Relaxed surfaces of CuAl2In2F15 (P-1)

Miller indices refer to the conventional cell with roughly a = 8.7 Å, b = 8.5 Å, c = 7.2 Å, alpha = 113.1°, beta = 108.7°, gamma = 80.7°. A slab's termination, or an adsorbate's site, needn't be the most stable one. Unless it was free, the lattice is the bulk crystal's, which may come from another functional.

A (120) slab (12 Al, 6 Cu, 90 F and 12 In atoms, net moment 0.6 μB), relaxed in r2SCAN+rVV10:
120
Lattice="7.2319 0 0 2.2253 17.9733 0 0 0 25.113" pbc="T T F"
F 6.925 4.46 7.156
F 3.699 0.768 7.27
F 2.956 8.386 7.414
F 6.226 12.015 7.406
F 8.949 16.339 7.715
F 4.705 3.659 8.245
F 2.294 13.306 8.153
F 1.433 0.062 8.356
F 6.841 2.195 8.408
F 3.028 6.091 8.515
F 8.067 7.347 8.544
F 6.295 9.676 8.456
F 4.084 11.004 8.481
F 5.772 16.577 8.512
F 7.232 14.457 8.627
Al 6.447 3.957 8.705
Al 3.135 0.386 8.83
In 6.706 0.177 8.926
Al 5.806 11.404 8.93
In 2.875 4.115 8.988
Al 2.541 7.821 8.961
Cu 9.012 14.949 9.024
F 5.861 5.724 9.14
In 6.148 7.737 9.082
In 2.228 11.501 9.144
F 2.611 2.112 9.228
Cu 5.486 14.865 9.156
F 0.894 4.36 9.335
F 3.649 15.268 9.319
F 4.804 0.684 9.505
F 1.922 9.475 9.462
F 5.145 13.054 9.497
F 4.222 8.133 9.577
F 7.494 11.742 9.564
F 8.502 16.391 10.063
F 6.074 3.536 10.461
F 5.499 10.79 10.648
F 1.757 13.92 10.635
F 4.941 17.905 10.554
F 2.216 7.215 10.728
F 7.296 0.782 10.853
F 3.52 4.593 10.862
F 6.099 15.23 10.895
F 6.737 8.315 10.959
F 2.937 11.575 11.056
F 6.936 5.818 11.808
F 1.428 3.544 11.887
F 3.654 2.305 11.959
F 4.591 7.087 12.059
F 8.053 10.561 12.068
F 4.155 14.106 12.093
F 7.533 17.748 12.149
F 3.071 9.268 12.177
F 6.427 12.999 12.159
F 2.612 16.561 12.182
Al 7.002 0.242 12.53
In 3.354 0.311 12.498
In 6.683 3.854 12.459
Al 3.088 3.953 12.465
Cu 2.783 7.44 12.557
Cu 6.399 7.44 12.557
Al 2.478 10.927 12.648
In 2.211 14.569 12.615
Al 5.795 14.638 12.583
In 6.114 11.026 12.654
F 2.494 5.612 12.936
F 5.179 16.292 12.931
F 1.41 0.774 13.02
F 6.37 1.881 12.954
F 4.744 4.318 13.045
F 7.49 15.105 12.964
F 0.974 7.793 13.054
F 4.138 11.336 13.226
F 1.912 12.575 13.155
F 5.862 9.061 13.306
F 2.628 3.305 14.057
F 6.06 6.565 14.154
F 8.923 17.623 14.218
F 2.045 10.287 14.251
F 5.501 14.098 14.26
F 3.349 7.665 14.385
F 3.809 0.96 14.478
F 7.298 4.09 14.465
F 2.849 14.948 14.559
F 6.723 11.344 14.652
F 6.52 16.462 15.05
F 5.303 3.138 15.549
F 1.343 6.747 15.536
F 0.421 1.826 15.616
F 7.993 14.196 15.608
F 3.644 5.405 15.651
F 4.671 10.52 15.778
F 4.142 17.585 15.794
F 2.954 12.767 15.885
Cu 0.079 0.015 15.957
In 3.337 3.379 15.969
In 6.649 7.143 16.031
F 6.937 9.156 15.973
In 2.69 10.765 16.125
Cu 6.011 17.904 16.089
Al 6.991 3.476 16.183
Al 3.024 7.059 16.152
In 6.091 14.703 16.188
Al 2.43 14.494 16.283
Al 6.35 10.922 16.408
F 5.565 0.423 16.486
F 1.482 3.876 16.632
F 4.73 7.532 16.569
F 2.537 8.789 16.598
F 2.018 16.276 16.601
F 6.502 5.204 16.657
F 5.956 12.685 16.705
F 4.132 14.818 16.757
F 8.092 11.221 16.868
F 3.271 1.573 16.96
F 6.074 16.514 17.398
F 6.571 2.864 17.707
F 2.609 6.494 17.699
F 1.866 14.111 17.843
F 5.872 10.42 17.957

A (2-10) slab (12 Al, 6 Cu, 90 F and 12 In atoms, net moment 0.3 μB), relaxed in r2SCAN+rVV10:
120
Lattice="7.2319 0 0 2.2306 17.9745 0 0 0 25.1031" pbc="T T F"
F 3.781 7.372 7.205
F 0.476 3.679 7.263
F 7.121 11.16 7.423
F 3.162 14.893 7.408
F 3.679 1.521 7.703
F 1.333 7.417 8.214
F 5.603 16.402 8.216
F 5.305 3.809 8.303
F 2.841 5.276 8.393
F 7.987 14.819 8.41
F 6.693 1.675 8.507
F 4.678 11.184 8.465
F 2.245 12.72 8.474
F 6.11 9.097 8.558
F 1.704 0.407 8.715
Al 3.079 7.051 8.721
Al 7.03 3.463 8.809
In 3.388 3.336 8.875
Al 6.42 10.864 8.945
Al 2.485 14.486 8.913
In 6.685 7.191 8.989
Cu 3.54 0.15 9.054
In 2.757 10.846 9.088
In 6.08 14.603 9.088
Cu 7.18 0.029 9.184
F 7.218 5.244 9.237
F 3.222 8.871 9.161
F 7.592 17.586 9.264
F 4.758 6.69 9.412
F 6.567 12.628 9.401
F 1.442 3.05 9.49
F 4.172 14.075 9.542
F 2.639 16.232 9.507
F 8.071 10.401 9.607
F 3.876 1.652 10.08
F 6.398 3.247 10.518
F 2.471 6.843 10.45
F 1.9 14.12 10.627
F 5.818 10.566 10.709
F 5.329 17.301 10.715
F 3.65 4.156 10.806
F 7.103 7.932 10.849
F 0.285 0.578 10.941
F 3.134 11.679 10.929
F 6.513 14.951 11.056
F 2.279 9.347 11.792
F 6.169 5.829 11.893
F 4.75 7.954 11.9
F 1.419 4.384 12.041
F 5.267 0.702 12.149
F 7.929 11.496 12.137
F 5.58 12.799 12.14
F 4.174 14.955 12.109
F 2.668 2.133 12.177
F 8.786 16.518 12.164
In 2.814 7.441 12.449
Al 6.408 7.54 12.444
Al 3.085 3.853 12.467
In 6.69 3.884 12.477
In 3.324 0.212 12.626
Al 6.93 0.243 12.636
Cu 2.507 11.035 12.552
Cu 6.123 11.035 12.552
Al 5.837 14.53 12.659
In 2.199 14.63 12.654
F 7.347 1.963 12.926
F 3.459 5.552 12.939
F 4.747 3.394 12.954
F 8.071 7.116 12.994
F 6.665 9.271 12.963
F 4.317 10.574 12.966
F 3.594 17.687 13.062
F 7.495 14.116 13.203
F 6.076 16.241 13.21
F 2.734 12.724 13.311
F 5.733 7.12 14.047
F 2.498 3.518 14.162
F 1.879 10.392 14.174
F 5.142 14.139 14.254
F 8.595 17.915 14.297
F 6.916 4.77 14.388
F 6.427 11.505 14.395
F 3.114 7.951 14.476
F 3.616 0.849 14.585
F 2.543 15.228 14.653
F 6.139 2.444 15.023
F 4.174 11.67 15.496
F 1.341 1.046 15.613
F 2.374 5.838 15.596
F 8.073 7.995 15.562
F 5.678 9.442 15.702
F 7.487 15.38 15.691
F 4.654 4.484 15.839
Cu 2.834 4.067 15.919
F 1.791 13.199 15.942
F 5.028 16.826 15.866
Cu 6.474 3.946 16.05
In 6.165 7.467 16.015
In 2.256 11.224 16.015
In 5.56 14.88 16.114
In 6.626 0.76 16.229
Al 2.528 7.584 16.191
Al 5.825 11.206 16.158
Al 2.984 0.633 16.294
F 1.078 3.689 16.388
Al 1.935 15.019 16.383
F 6.135 12.974 16.545
F 3.322 2.421 16.596
F 2.769 9.351 16.629
F 7.568 10.886 16.638
F 4.258 7.251 16.693
F 2.172 16.795 16.711
F 4.709 0.287 16.8
F 6.642 5.669 16.887
F 3.68 14.653 16.889
F 6.336 2.575 17.4
F 1.852 7.178 17.695
F 5.124 10.91 17.68
F 2.307 0.417 17.84
F 8.465 14.698 17.898

A (11-2) slab (12 Al, 6 Cu, 90 F and 12 In atoms), relaxed in r2SCAN+rVV10:
120
Lattice="11.1411 0 0 -0.7018 11.635 0 0 0 25.1225" pbc="T T F"
F 1.495 3.592 7.235
F 5.802 6.163 7.244
F 8.399 1.714 7.321
F 10.217 8.612 7.328
F 3.698 0.239 7.747
F 3.399 5.977 8.28
F 2.549 8.969 8.256
F 7.003 11.029 8.321
F 6.072 1.32 8.386
F 10.32 3.657 8.373
F 5.09 3.893 8.429
F 9.507 6.422 8.433
F 7.825 8.355 8.409
F 0.765 1.605 8.522
F 0.831 10.739 8.61
Al 7.819 1.171 8.814
Al 0.926 3.444 8.836
In 4.242 2.037 8.936
Cu 5.187 5.734 8.885
Al 9.595 8.23 8.851
In 1.902 7.122 9.012
Al 2.58 10.655 9.033
Cu 11.137 0.018 9.135
In 8.704 4.655 9.06
In 6.167 9.336 9.07
F 0.969 5.27 9.18
F 5.083 7.627 9.303
F 4.385 10.366 9.26
F 9.544 0.912 9.445
F 2.619 3.193 9.435
F 9.557 10 9.408
F 7.781 2.887 9.48
F 6.978 5.645 9.457
F 0.164 8.005 9.513
F 3.274 0.522 10.026
F 7.305 0.622 10.509
F 0.387 3.149 10.564
F 9.093 7.76 10.567
F 2.264 9.826 10.626
F 5.05 2.42 10.844
F 4.749 5.359 10.765
F 0.675 0.249 10.865
F 2.64 7.146 10.91
F 9.316 4.914 10.998
F 6.85 9.342 10.969
F 8.75 2.653 12.034
F 2.042 4.905 11.976
F 0.349 6.772 12.003
F 4.58 9.042 12.034
F 8.827 11.3 12.047
F 2.787 2.196 12.055
F 6.99 4.546 12.063
F 6.255 7.134 12.147
F -0.348 9.511 12.057
F 4.595 0.281 12.176
In 7.876 0.828 12.514
Al 4.522 2.077 12.496
Al 2.088 6.605 12.524
In 1.046 3.193 12.562
Al 8.713 4.362 12.599
Cu 5.401 5.484 12.561
In 9.755 7.774 12.56
Al 6.279 8.89 12.626
In 2.925 10.14 12.609
Cu -0.521 11.301 12.561
F 6.206 10.686 12.947
F 4.546 3.834 12.975
F 0.008 1.456 13.066
F 6.221 1.926 13.089
F 10.452 4.195 13.119
F 8.76 6.062 13.147
F 3.811 6.421 13.059
F 2.051 8.314 13.088
F 8.014 8.771 13.068
F 1.272 11.303 13.075
F 1.485 6.053 14.124
F 3.951 1.625 14.153
F 8.161 3.821 14.213
F 5.751 8.547 14.278
F 10.127 10.718 14.257
F 6.052 5.608 14.358
F 8.537 1.142 14.496
F 1.708 3.207 14.556
F 10.415 7.818 14.558
F 3.496 10.345 14.613
F 7.527 10.446 15.096
F 10.638 2.963 15.609
F 3.02 8.08 15.643
F 1.244 0.967 15.715
F 3.824 5.322 15.665
F 8.183 7.774 15.688
F 1.257 10.055 15.678
F 5.718 3.34 15.819
F 6.416 0.601 15.863
F 9.832 5.698 15.942
Cu -0.336 10.95 15.988
Al 8.221 0.313 16.089
In 4.634 1.631 16.053
In 8.899 3.845 16.11
In 2.098 6.312 16.063
Cu 5.614 5.233 16.238
In 6.559 8.93 16.186
Al 1.206 2.737 16.271
Al 9.875 7.523 16.287
Al 2.982 9.796 16.309
F 9.97 0.228 16.513
F 10.036 9.362 16.6
F 2.976 2.612 16.713
F 1.294 4.546 16.689
F 5.711 7.075 16.694
F 0.481 7.31 16.749
F 4.729 9.647 16.737
F 7.402 4.99 16.843
F 3.097 11.573 16.802
F 8.252 1.998 16.866
F 7.103 10.728 17.375
F 0.584 2.356 17.794
F 2.402 9.254 17.802
F 5 4.805 17.879
F 9.306 7.375 17.888

A (100) slab (8 Al, 4 Cu, 60 F and 8 In atoms), relaxed in r2SCAN+rVV10:
80
Lattice="7.2319 0 0 -3.34 7.811 0 0 0 30.2592" pbc="T T F"
F 0.187 7.448 6.735
F 5.772 1.308 7.32
F 1.516 1.506 7.372
F 0.127 3.522 7.535
In 3.637 1.267 7.737
Al -0.022 1.816 8.131
F 3.817 3.264 8.056
F 2.805 5.689 8.076
F -1.985 5.227 8.935
F 0.276 0.388 9.18
Al 3.52 4.709 9.248
In -0.065 4.628 9.336
F -0.772 2.605 9.495
F 0.504 6.596 9.561
F 3.111 1.233 9.729
F 1.876 3.975 9.658
F 4.162 3.651 10.601
F 3.37 6.027 10.588
F 5.418 0.53 10.815
Cu 0.269 7.78 11.012
Cu 3.89 7.786 11.027
F -1.534 7.194 11.155
F -0.317 4.271 11.381
F 0.6 1.738 11.469
F 0.85 6.537 12.254
F 3.336 1.215 12.359
F 1.931 3.75 12.398
Al 0.268 3.117 12.632
In 3.908 3.204 12.619
F 5.836 2.499 12.855
F 3.592 7.456 12.864
F 4.552 5.105 13.076
F 0.886 2.06 13.945
F -0.036 4.396 13.892
F -1.385 7.051 14.048
In 0.544 6.347 14.3
Al 4.186 6.405 14.255
F 2.522 5.749 14.444
F 3.589 2.817 14.651
F 4.519 0.447 14.827
F 3.823 7.71 15.433
F 4.752 5.34 15.608
F 5.819 2.408 15.816
In 0.566 1.811 15.959
Al 4.155 1.752 16.005
F 2.494 1.106 16.211
F 0.223 6.098 16.314
F 1.145 3.762 16.367
F 3.789 3.053 17.183
F 4.749 0.702 17.395
F 2.505 5.658 17.404
Al 0.841 5.04 17.627
In 4.433 4.953 17.64
F -0.822 4.407 17.861
F -2.227 6.942 17.901
F 0.259 1.621 18.005
F 0.51 6.42 18.79
F 1.426 3.886 18.878
F 2.644 0.964 19.104
Cu 0.84 0.377 19.248
Cu 4.451 0.372 19.232
F 2.924 7.627 19.444
F 4.971 2.13 19.671
F 4.18 4.507 19.658
F -2.002 6.925 20.53
F -0.767 4.182 20.601
F 0.605 1.561 20.698
F 1.882 5.553 20.764
In 1.174 3.529 20.924
Al 4.821 3.448 21.011
F 0.834 7.769 21.079
F 3.094 2.93 21.324
Al 1.131 6.341 22.128
F 5.536 2.468 22.183
F 4.524 4.893 22.203
In -2.528 6.891 22.522
F 0.982 4.635 22.724
F -0.406 6.651 22.887
F 2.569 6.85 22.939
F 0.923 0.709 23.524

A (11-2) slab (20 Al, 10 Cu, 150 F and 20 In atoms), relaxed in r2SCAN+rVV10 with the first 70 atoms held:
200
Lattice="11.1411 0 0 -0.7018 11.635 0 0 0 32.3145" pbc="T T F"
F -0.008 1.458 13.031
F 4.544 3.85 13.009
F 3.828 6.44 13.022
F 6.238 10.652 13.023
F 6.244 1.919 13.091
F 10.476 4.22 13.067
F 8.753 6.067 13.103
F 2.058 8.332 13.064
F 7.985 8.776 13.068
F 1.275 11.351 13.053
F 4.014 1.623 14.217
F 8.247 3.844 14.234
F 1.561 6.103 14.187
F 5.73 8.476 14.221
F 6.01 5.648 14.362
F 10.192 10.803 14.357
F 8.657 0.972 14.484
F 1.749 3.193 14.502
F 10.471 7.975 14.498
F 3.499 10.348 14.532
F 10.66 2.897 15.628
F 7.449 10.384 15.616
F 6.428 0.596 15.651
F 1.219 0.966 15.71
F 5.77 3.358 15.687
F 3.785 5.1 15.666
F 9.964 5.799 15.695
F 8.217 7.675 15.65
F 3.002 8.119 15.655
F 1.232 10.011 15.696
Al 8.176 0.464 16.134
In 6.454 8.658 16.149
In 4.708 1.642 16.166
Al 1.226 2.741 16.161
In 9.004 4.014 16.15
Cu 5.581 5.15 16.157
In 2.159 6.286 16.164
Al 9.937 7.559 16.154
Al 2.987 9.836 16.181
Cu -0.34 10.967 16.157
F 9.931 0.289 16.618
F 1.199 4.501 16.619
F 7.378 5.2 16.649
F 5.393 6.941 16.627
F 9.944 9.334 16.605
F 8.161 2.181 16.66
F 2.946 2.625 16.664
F 0.503 7.402 16.687
F 4.735 9.704 16.663
F 3.012 11.551 16.699
F 0.692 2.325 17.817
F 9.414 7.106 17.813
F 2.506 9.327 17.83
F 6.962 11.587 17.783
F 5.153 4.651 17.953
F 0.269 11.132 17.958
F 5.432 1.823 18.094
F 9.602 4.196 18.128
F 2.916 6.456 18.08
F 7.149 8.677 18.098
F 3.178 1.523 19.246
F 2.41 4.233 19.212
F 0.687 6.08 19.247
F 4.919 8.381 19.224
F 9.105 1.967 19.251
F 7.335 3.86 19.292
F 6.619 6.449 19.306
F 0.03 8.842 19.283
F 9.186 10.584 19.262
F 4.223 11.282 19.291
F 1.523 3.563 7.236
F 5.769 6.152 7.221
F 10.253 8.556 7.333
F 8.358 1.771 7.366
F 3.679 0.257 7.75
F 2.52 8.961 8.218
F 10.319 3.649 8.337
F 3.383 5.986 8.286
F 6.995 11.038 8.313
F 6.049 1.306 8.436
F 5.062 3.884 8.427
F 9.485 6.397 8.448
F 7.822 8.355 8.377
F 0.758 1.594 8.53
F 0.813 10.738 8.593
Al 7.799 1.17 8.845
Al 0.919 3.44 8.823
Al 9.587 8.208 8.842
Cu 5.174 5.727 8.867
In 4.225 2.036 8.984
In 8.689 4.612 9.041
In 1.878 7.127 9.014
In 6.166 9.334 9.047
Al 2.566 10.646 8.999
Cu 11.127 0.01 9.147
F 0.958 5.264 9.16
F 4.37 10.343 9.219
F 5.095 7.619 9.295
F 6.965 5.617 9.422
F 9.545 9.99 9.378
F 9.536 0.907 9.451
F 7.759 2.87 9.545
F 2.598 3.188 9.468
F 0.138 7.987 9.554
F 3.269 0.488 10.039
F 7.307 0.588 10.535
F 0.358 3.148 10.542
F 9.056 7.771 10.557
F 2.244 9.789 10.577
F 4.75 5.338 10.754
F 0.651 0.215 10.873
F 5.033 2.43 10.884
F 2.614 7.126 10.91
F 9.287 4.89 10.978
F 6.847 9.375 10.95
F 2.042 4.909 12.005
F 0.34 6.759 12.047
F 4.579 9.072 11.99
F 2.803 2.183 12.088
F 8.753 2.635 12.059
F 6.981 4.53 12.09
F 6.251 7.13 12.097
F -0.338 9.516 12.092
F 8.826 11.258 12.078
F 4.613 0.284 12.185
In 7.883 0.804 12.54
In 1.046 3.181 12.523
Cu 5.392 5.48 12.536
In 9.74 7.786 12.536
In 2.896 10.159 12.54
Al 4.534 2.075 12.558
Al 8.722 4.35 12.6
Al 2.082 6.61 12.551
Al 6.266 8.889 12.585
Cu -0.528 11.298 12.607
Al 4.897 1.411 19.729
Al 2.441 5.949 19.715
Cu -0.152 10.636 19.708
In 8.267 0.141 19.774
In 1.423 2.514 19.779
Al 9.08 3.689 19.763
Cu 5.771 4.819 19.779
In 10.117 7.119 19.792
Al 6.629 8.225 19.756
In 3.28 9.495 19.775
F 6.55 10.016 20.13
F 0.36 0.784 20.223
F 4.912 3.169 20.218
F 4.182 5.77 20.224
F 8.36 8.116 20.226
F 1.635 10.677 20.236
F 6.584 1.227 20.324
F 10.823 3.54 20.267
F 9.121 5.39 20.309
F 2.41 7.665 20.256
F 1.875 5.409 21.336
F 4.315 0.925 21.364
F 8.549 3.174 21.405
F 6.13 7.87 21.43
F 10.512 10.084 21.442
F 6.413 4.962 21.561
F 8.919 0.51 21.737
F 2.107 2.528 21.757
F -0.336 7.151 21.772
F 3.856 9.711 21.78
F 7.894 9.812 22.275
F -0.117 2.312 22.761
F 8.565 7.112 22.847
F 3.404 7.43 22.77
F 1.618 0.309 22.937
F 4.198 4.682 22.893
F 1.627 9.393 22.864
F 6.068 2.681 23.019
F 6.091 11.591 23.095
F 10.205 5.036 23.154
Cu 0.035 10.289 23.168
In 4.997 0.965 23.267
In 9.285 3.172 23.301
In 2.474 5.688 23.273
In 6.938 8.263 23.331
Al 7.895 11.289 23.315
Cu 5.989 4.573 23.447
Al 1.576 2.091 23.472
Al 10.244 6.86 23.491
Al 3.364 9.13 23.469
F 9.648 11.196 23.721
F 10.404 8.706 23.785
F 3.341 1.945 23.937
F 1.678 3.902 23.866
F 6.101 6.416 23.887
F 5.114 8.994 23.878
F 7.78 4.314 24.029
F 0.843 6.651 23.977
F 3.466 10.896 24.002
F 8.643 1.338 24.096
F 7.484 10.042 24.565
F 2.805 8.528 24.948
F 0.91 1.744 24.982
F 5.394 4.147 25.094
F 9.64 6.736 25.079

A (2-10) slab (20 Al, 10 Cu, 150 F and 20 In atoms, net moment 0.3 μB), relaxed in r2SCAN+rVV10 with the first 74 atoms held:
200
Lattice="7.2319 0 0 2.2306 17.9745 0 0 0 32.2749" pbc="T T F"
Al 3.077 3.856 12.644
In 2.218 14.638 12.585
F 7.301 1.931 12.941
F 3.598 17.716 12.944
F 8.056 7.087 13.045
F 6.676 9.277 13.003
F 4.317 10.583 12.97
F 4.74 3.37 13.099
F 3.435 5.555 13.085
F 7.513 14.131 13.1
F 6.147 16.266 13.068
F 2.799 12.75 13.215
F 8.589 17.858 14.146
F 5.793 7.163 14.188
F 1.932 10.491 14.238
F 5.225 14.215 14.219
F 2.491 3.54 14.347
F 6.414 11.591 14.342
F 3.681 0.916 14.47
F 6.973 4.64 14.451
F 3.112 7.968 14.501
F 2.547 15.247 14.544
F 6.106 2.381 15.474
F 1.392 1 15.589
F 8.081 8.044 15.644
F 5.47 9.576 15.604
F 4.165 11.761 15.59
F 4.989 16.84 15.621
F 4.589 4.548 15.719
F 2.23 5.855 15.686
F 8.836 13.2 15.748
F 7.538 15.389 15.745
Al 5.828 11.275 16.045
In 6.687 0.493 16.104
Al 3.051 0.59 16.12
Cu 2.783 4.096 16.137
Cu 6.399 4.096 16.137
In 2.237 11.258 16.141
In 5.559 14.909 16.134
Al 2.514 7.602 16.155
In 6.11 7.699 16.171
Al 1.968 14.891 16.229
F 7.49 10.777 16.53
F 6.192 12.966 16.527
F 4.716 0.148 16.63
F 3.336 2.337 16.589
F 0.977 3.644 16.556
F 4.173 7.192 16.686
F 2.807 9.327 16.654
F 3.631 14.405 16.685
F 2.325 16.59 16.671
F 6.691 5.811 16.801
F 5.249 10.919 17.731
F 2.453 0.224 17.773
F 5.824 3.552 17.824
F 1.885 7.276 17.805
F 3.074 4.652 17.928
F 8.614 14.575 17.933
F 5.863 15.675 18.037
F 7.004 1.029 18.087
F 6.439 8.308 18.129
F 2.571 11.951 18.056
F 4.997 13.416 19.06
F 4.741 1.105 19.23
F 2.13 2.637 19.19
F 0.825 4.822 19.176
F 1.649 9.901 19.207
F 7.514 12.035 19.175
F 5.496 6.261 19.334
F 4.198 8.45 19.331
F 3.479 15.583 19.305
F 8.352 16.89 19.272
Al 2.488 4.336 19.631
In 5.578 11.528 19.69
F 7.649 3.803 7.325
F 3.755 7.365 7.255
F 3.168 14.854 7.326
F 7.122 11.112 7.402
F 3.704 1.598 7.757
F 5.623 16.417 8.135
F 1.317 7.411 8.272
F 7.981 14.799 8.321
F 5.281 3.868 8.405
F 4.669 11.154 8.437
F 2.246 12.704 8.423
F 6.677 1.727 8.483
F 2.823 5.277 8.474
F 1.684 0.408 8.604
F 6.102 9.075 8.575
Al 3.065 7.052 8.775
Al 2.479 14.48 8.836
Al 7.01 3.497 8.871
Al 6.411 10.849 8.928
Cu 3.507 0.152 9.011
In 3.387 3.361 9.008
In 6.073 14.603 9.005
Cu 7.162 0.052 9.098
In 6.677 7.186 9.063
In 2.745 10.838 9.064
F 3.21 8.864 9.217
F 7.569 17.632 9.235
F 6.548 12.621 9.341
F 7.21 5.251 9.391
F 2.614 16.246 9.376
F 1.417 3.058 9.529
F 4.742 6.695 9.47
F 4.168 14.092 9.475
F 8.062 10.396 9.6
F 3.739 1.605 10.151
F 2.453 6.832 10.503
F 6.368 3.216 10.573
F 1.912 14.13 10.551
F 5.281 17.244 10.632
F 5.815 10.56 10.696
F 0.315 0.626 10.846
F 7.062 7.908 10.929
F 3.124 11.631 10.911
F 3.648 4.144 10.953
F 6.517 14.928 10.966
F 2.246 9.328 11.868
F 5.278 0.697 12.022
F 6.115 5.818 12.013
F 4.733 7.943 12.004
F 8.828 16.519 12.012
F 7.934 11.49 12.136
F 5.577 12.803 12.1
F 4.195 14.974 12.058
F 1.413 4.379 12.161
F 2.638 2.161 12.287
In 3.336 0.223 12.514
Al 6.938 0.241 12.499
In 6.668 3.87 12.523
In 2.79 7.418 12.492
Cu 6.122 11.038 12.528
Al 6.39 7.532 12.551
Cu 2.511 11.036 12.566
Al 5.856 14.544 12.589
Al 6.407 0.66 19.724
Al 1.94 11.622 19.686
Cu 5.285 15.13 19.709
Cu 8.906 15.128 19.747
In 2.776 0.774 19.783
In 6.129 4.322 19.752
In 2.23 7.969 19.761
Al 5.859 7.951 19.776
F 2.928 6.031 19.988
F 4.152 3.813 20.114
F 7.094 14.676 20.139
F 3.601 11.192 20.217
F 2.219 13.363 20.175
F 0.832 0.249 20.27
F 6.682 2.374 20.262
F 7.519 7.495 20.253
F 6.2 9.647 20.263
F 5.55 16.838 20.407
F 5.735 0.284 21.346
F 1.917 4.048 21.322
F 8.511 11.239 21.309
F 5.25 7.566 21.429
F 4.672 14.535 21.364
F 2.515 8.922 21.643
F 1.981 15.607 21.579
F 6.429 4.976 21.702
F 5.884 12.036 21.724
F 3.113 1.36 21.772
F 1.827 6.587 22.124
F 4.149 5.134 22.746
F 6.966 15.77 22.675
F 0.823 1.497 22.805
F 3.628 12.075 22.8
F 5.587 2.941 22.884
F 5.181 9.92 22.899
F 8.48 13.545 22.934
F 7.459 8.534 23.04
F 4.586 17.302 23.058
In 6.12 1.006 23.212
Cu 5.635 8.14 23.177
In 5.051 15.329 23.211
In 2.178 4.831 23.267
Cu 2.058 8.04 23.264
In 1.723 11.563 23.27
Al 8.616 15.318 23.347
Al 5.787 4.695 23.404
Al 5.317 11.686 23.439
Al 2.501 1.14 23.499
F 3.881 7.784 23.671
F 8.926 17.091 23.7
F 2.743 2.915 23.801
F 6.12 6.465 23.792
F 3.127 15.013 23.838
F 7.516 4.324 23.87
F 5.55 13.462 23.852
F 4.248 0.781 24.003
F 7.047 11.368 23.954
F 2.172 9.75 24.14
F 1.862 6.594 24.518
F 5.148 4.389 24.95
F 4.628 11.312 24.949
F 7.906 15.055 24.873
F 1.81 0.827 25.02
